Relaxed structures: P63/mmc NbSe2(0001) on P63/mmc MoTe2(0001)

1 cell of NbSe2(0001) on 1 of MoTe2(0001), with [2-1-10] along [11-20]; the film is strained by +2.3% and +2.3% in the plane and −1.4% along its normal. The learned potential PET-MAD placed the film on the substrate, for up to three pairs of terminations. DFT then relaxed up to 6 Å on each side of the interface, with the rest of the substrate held and the rest of the film rigid, and the same atoms of each slab alone.

The interface (4 Mo, 2 Nb, 4 Se and 8 Te atoms), relaxed in r2SCAN+rVV10:
18
Lattice="3.5458 0 0 -1.7729 3.0708 0 0 0 50.4" pbc="T T F"
Te 1.768 1.024 6.541
Mo -0.007 2.048 8.331
Te 1.767 1.024 10.125
Te 0 2.047 13.603
Mo 1.773 1.024 15.398
Te 0 2.047 17.193
Te 1.773 1.024 20.722
Mo 0 2.047 22.518
Te 1.773 1.024 24.313
Te 0.035 2.036 27.763
Mo 1.809 1.011 29.555
Te 0.036 2.035 31.339
Se -1.717 3.055 34.48
Nb 0.059 2.029 36.121
Se -1.718 3.055 37.743
Se 1.811 1.016 40.706
Nb 0.04 2.038 42.32
Se 1.808 1.011 43.958

The slab of P63/mmc MoTe2(0001) alone (4 Mo and 8 Te atoms), relaxed in r2SCAN+rVV10:
12
Lattice="3.5458 0 0 -1.7729 3.0708 0 0 0 38.4" pbc="T T F"
Te 1.768 1.024 6.784
Mo -0.007 2.048 8.574
Te 1.767 1.024 10.367
Te 0 2.047 13.845
Mo 1.773 1.024 15.641
Te 0 2.047 17.436
Te 1.773 1.024 20.965
Mo 0 2.047 22.76
Te 1.773 1.024 24.556
Te 0.006 2.048 28.032
Mo 1.779 1.025 29.828
Te 0.007 2.048 31.616

The strained slab of P63/mmc NbSe2(0001) alone (2 Nb and 4 Se atoms), relaxed in r2SCAN+rVV10:
6
Lattice="3.5458 0 0 -1.7729 3.0708 0 0 0 23.04" pbc="T T F"
Se -1.715 3.045 6.745
Nb 0.064 2.017 8.393
Se -1.713 3.043 10.02
Se 1.821 1.008 12.98
Nb 0.05 2.03 14.594
Se 1.818 1.002 16.232
